Relaxed structures: In0.75Al0.25As0.3125P0.125Sb0.5625/Cd0.3125Mg0.6875Te on MgSe0.1875Te0.8125(110)

Each layer is strained to the substrate's lattice, and an alloy is one quasirandom cell.

Bulk Cd0.3125Mg0.6875Te, strained in its (110) plane (5 Cd, 11 Mg and 16 Te atoms), relaxed in r2SCAN+rVV10:
32
Lattice="8.9873 0 0 0 12.71 0 0 0 9.3224" pbc="T T T"
Te 2.248 11.064 1.146
Cd 0.003 0.034 1.163
Cd 4.496 0.035 1.162
Te 6.741 4.738 1.172
Te 2.251 4.778 1.199
Mg 4.506 6.38 1.151
Mg 8.978 6.379 1.152
Te 6.743 11.057 1.173
Te 0.002 1.614 3.495
Te 4.493 1.587 3.517
Mg 2.257 3.211 3.505
Mg 6.731 3.213 3.506
Te 4.542 7.893 3.485
Te 8.953 7.89 3.492
Cd 2.252 9.53 3.511
Mg 6.749 9.562 3.509
Cd 0.006 0.014 5.815
Mg 4.502 0.022 5.812
Te 6.732 4.735 5.835
Te 2.242 4.789 5.794
Mg 4.504 6.381 5.815
Mg 8.962 6.375 5.825
Te 6.714 11.073 5.834
Te 2.283 11.082 5.864
Te 4.518 1.569 8.122
Te 8.965 1.599 8.148
Te 4.495 7.907 8.148
Te 8.966 7.912 8.15
Cd 2.257 3.239 8.155
Mg 6.73 3.217 8.169
Mg 2.237 9.51 8.166
Mg 6.727 9.553 8.166

A superlattice of the two layers (8 Al, 10 As, 10 Cd, 24 In, 22 Mg, 4 P, 18 Sb and 32 Te atoms), relaxed in r2SCAN:
128
Lattice="8.9873 0 0 0 12.71 0 0 0 35.9478" pbc="T T T"
Sb 6.756 11.147 0.873
P 2.234 4.775 1.025
As 2.199 11.223 0.965
As 6.764 4.656 1.103
In 4.476 6.095 1.126
In 4.414 12.666 1.14
In 0.041 0.042 1.196
In 0.024 6.123 1.182
In 2.135 3.311 3.135
In 2.212 9.706 3.124
As 8.898 1.796 3.197
Al 6.87 3.281 3.153
Sb 4.465 8.005 3.162
In 6.763 9.6 3.175
Sb 4.577 1.813 3.251
Sb 0.018 7.925 3.359
In 8.926 0.306 5.439
In 4.539 6.342 5.409
Sb 2.206 11.323 5.438
Sb 6.879 4.732 5.474
Sb 2.108 4.929 5.46
Sb 6.797 11.137 5.534
In 4.56 0.175 5.568
Al 8.938 6.521 5.646
As 8.901 1.806 7.642
Sb 4.577 8.042 7.629
P 8.91 7.955 7.586
Al 6.94 9.401 7.595
In 2.088 9.534 7.631
As 4.588 1.812 7.657
In 2.241 3.213 7.678
Al 6.761 3.162 7.699
In 4.452 0.037 9.646
In 0.002 6.266 9.626
Sb 6.79 11.116 9.634
In 0.027 0.145 9.719
As 6.776 4.653 9.701
P 2.209 4.816 9.69
In 4.479 6.14 9.719
As 2.193 11.265 9.678
As 8.904 1.791 11.829
In 2.128 3.337 11.804
Al 6.874 3.256 11.769
In 2.227 9.68 11.812
Sb 4.569 1.79 11.884
Sb 4.452 7.933 11.891
In 6.744 9.535 11.933
Sb 0.026 7.886 11.968
In 8.92 0.302 14.058
Sb 6.874 4.74 14.063
Sb 2.107 4.937 14.146
Sb 2.204 11.333 14.098
In 4.555 0.18 14.222
In 4.542 6.349 14.194
Sb 6.789 11.164 14.222
Al 8.921 6.528 14.29
In 2.236 3.071 16.228
Al 6.764 3.094 16.201
P 8.87 7.985 16.203
In 2.105 9.401 16.153
Al 6.915 9.415 16.242
As 8.871 1.744 16.279
As 4.618 1.779 16.323
Sb 4.601 8.032 16.412
Cd 4.559 0.054 18.3
Cd 8.955 0.099 18.312
Mg 8.951 6.463 18.253
Te 6.786 4.642 18.401
Te 6.796 10.953 18.436
Te 2.234 11.099 18.474
Te 2.189 4.755 18.555
Mg 4.513 6.279 18.551
Te 8.96 7.801 20.721
Te 4.501 1.496 20.783
Te 8.984 1.525 20.78
Mg 2.249 3.116 20.822
Mg 6.741 3.122 20.786
Cd 2.246 9.476 20.8
Mg 6.757 9.462 20.8
Te 4.536 7.819 20.859
Te 2.248 4.715 23.09
Te 6.743 4.679 23.097
Mg 8.98 6.311 23.081
Te 6.705 10.998 23.103
Mg 4.5 12.67 23.097
Cd 8.98 12.659 23.115
Mg 4.504 6.304 23.173
Te 2.279 11.023 23.161
Te 4.529 1.513 25.403
Te 8.953 1.539 25.445
Mg 6.733 3.175 25.444
Te 8.982 7.833 25.417
Mg 6.744 9.465 25.421
Cd 2.254 3.166 25.453
Te 4.496 7.847 25.473
Mg 2.24 9.453 25.453
Te 6.743 10.982 27.741
Te 2.246 4.713 27.813
Te 6.742 4.672 27.786
Mg 4.506 6.302 27.778
Mg 8.976 6.313 27.758
Te 2.244 11.005 27.758
Cd 4.501 12.683 27.769
Cd 8.98 12.683 27.786
Te 4.498 1.527 30.128
Te 8.978 1.551 30.122
Mg 2.251 3.134 30.103
Mg 6.731 3.164 30.135
Te 4.538 7.829 30.092
Te 8.948 7.82 30.101
Cd 2.246 9.467 30.127
Mg 6.746 9.488 30.067
Te 2.246 4.701 32.389
Mg 0 6.292 32.425
Mg 4.489 6.296 32.397
Te 6.702 10.999 32.384
Cd 0 12.657 32.448
Mg 4.488 12.67 32.422
Te 6.736 4.678 32.481
Te 2.278 11.006 32.495
Te 0.003 1.612 34.747
Te 4.483 1.573 34.702
Te 4.446 7.814 34.735
Mg 6.738 9.403 34.664
Te 0.037 7.817 34.777
Mg 6.727 3.216 34.876
Cd 2.255 3.33 34.887
Mg 2.236 9.565 34.891
